Relaxed surfaces of ZnGa2Te4 (I-4)

Miller indices refer to the conventional cell with roughly a = 5.9 Å, c = 11.8 Å. A slab's termination, or an adsorbate's site, needn't be the most stable one. Unless it was free, the lattice is the bulk crystal's, which may come from another functional.

A (100) slab (8 Ga, 16 Te and 4 Zn atoms), relaxed in r2SCAN+rVV10:
28
Lattice="5.9676 0 0 0 11.8224 0 0 0 26.4027" pbc="T T F"
Te 1.416 7.27 6.975
Te 4.545 10.434 7.076
Ga 0.039 8.789 8.462
Zn 2.621 6.392 8.995
Ga 3.349 11.366 9.072
Te 4.541 1.623 10.066
Te 1.414 4.322 10.096
Te 4.484 7.569 10.324
Te 1.472 10.192 10.308
Zn 0 0.055 11.708
Ga 2.971 2.965 11.734
Ga 5.949 5.883 11.682
Te 1.576 7.474 13.08
Te 4.371 10.26 13.104
Te 1.408 1.563 13.323
Te 4.58 4.349 13.299
Zn 2.984 5.966 14.694
Ga 0.013 8.876 14.668
Ga 3.003 11.794 14.721
Te 4.467 1.658 16.078
Te 1.512 4.281 16.094
Te 4.41 7.535 16.337
Te 1.57 10.234 16.307
Ga 5.602 5.455 17.331
Zn 0.363 0.481 17.408
Ga 2.945 2.878 17.941
Te 4.406 4.523 19.327
Te 1.568 1.358 19.428

A (102) slab (10 Ga, 20 Te and 5 Zn atoms), relaxed in r2SCAN+rVV10 with the first 7 atoms held:
35
Lattice="5.9676 0 0 0 16.7993 0 0 0 22.9363" pbc="T T F"
Te 1.388 16.731 11.33
Zn 2.984 2.04 11.463
Te 1.58 4.284 11.461
Te 1.596 8.207 11.453
Ga 2.984 10.44 11.463
Ga 2.984 14.64 11.463
Te 1.404 12.536 11.607
Te 1.721 16.79 6.59
Te 1.305 8.365 7.035
Te 1.305 12.599 7.046
Te 1.395 4.12 7.139
Ga 2.546 14.63 7.73
Ga 2.703 1.973 7.764
Zn 2.604 6.376 7.823
Te 4.31 10.444 9.181
Ga 0.063 8.456 9.259
Zn 0.037 12.484 9.303
Te 4.673 1.857 9.4
Ga 5.922 4.177 9.391
Te 4.542 14.801 9.357
Te 4.436 6.289 9.614
Te 4.457 6.197 13.357
Zn 5.949 8.354 13.529
Te 4.626 10.619 13.545
Te 4.581 14.495 13.53
Ga 0.014 3.971 13.593
Ga 0.031 16.753 13.645
Te 4.298 1.993 13.776
Ga 2.605 6.17 15.086
Ga 2.691 10.539 15.234
Zn 2.564 14.588 15.189
Te 1.416 4.078 15.788
Te 1.405 8.341 15.839
Te 1.331 16.707 15.82
Te 1.666 12.467 16.362

A (102) slab (16 Ga, 32 Te and 8 Zn atoms), relaxed in r2SCAN+rVV10 with the first 16 atoms held:
56
Lattice="5.9676 0 0 0 16.7993 0 0 0 29.2357" pbc="T T F"
Te 1.404 12.536 11.607
Te 4.372 6.212 13.429
Ga 0 4.12 13.562
Zn 0 8.32 13.562
Te 4.564 10.564 13.56
Te 4.579 14.487 13.553
Ga 0 16.72 13.562
Te 4.388 2.017 13.706
Te 1.388 12.492 15.529
Te 1.58 0.044 15.66
Te 1.596 3.967 15.653
Ga 2.984 6.2 15.662
Ga 2.984 10.4 15.662
Zn 2.984 14.6 15.662
Te 1.404 8.297 15.806
Te 4.372 1.972 17.629
Te 1.721 16.797 6.586
Te 1.311 8.361 7.024
Te 1.316 12.625 7.034
Te 1.387 4.142 7.142
Ga 2.558 14.647 7.733
Ga 2.689 1.992 7.751
Zn 2.611 6.389 7.856
Te 4.327 10.471 9.136
Ga 0.066 8.464 9.248
Zn 0.063 12.494 9.297
Te 4.653 1.868 9.39
Ga 5.907 4.188 9.39
Te 4.546 14.809 9.379
Te 4.437 6.304 9.657
Te 1.392 16.715 11.314
Te 1.582 4.247 11.448
Te 1.568 8.265 11.432
Ga 3.014 10.457 11.41
Zn 2.989 2.006 11.495
Ga 2.988 14.622 11.479
Ga 0.008 12.531 17.733
Zn 0.034 4.041 17.815
Te 4.546 6.276 17.775
Te 4.592 10.29 17.761
Ga 0.017 16.705 17.777
Te 4.384 14.593 17.932
Te 1.479 8.231 19.607
Zn 2.951 10.392 19.834
Te 1.629 12.657 19.843
Te 1.62 16.536 19.831
Ga 3.002 6.003 19.893
Ga 3.064 1.991 19.959
Te 1.34 4.011 20.115
Ga 5.595 8.209 21.344
Ga 5.665 12.575 21.536
Zn 5.576 16.624 21.502
Te 4.412 6.13 22.086
Te 4.387 10.372 22.126
Te 4.338 1.932 22.15
Te 4.655 14.509 22.665
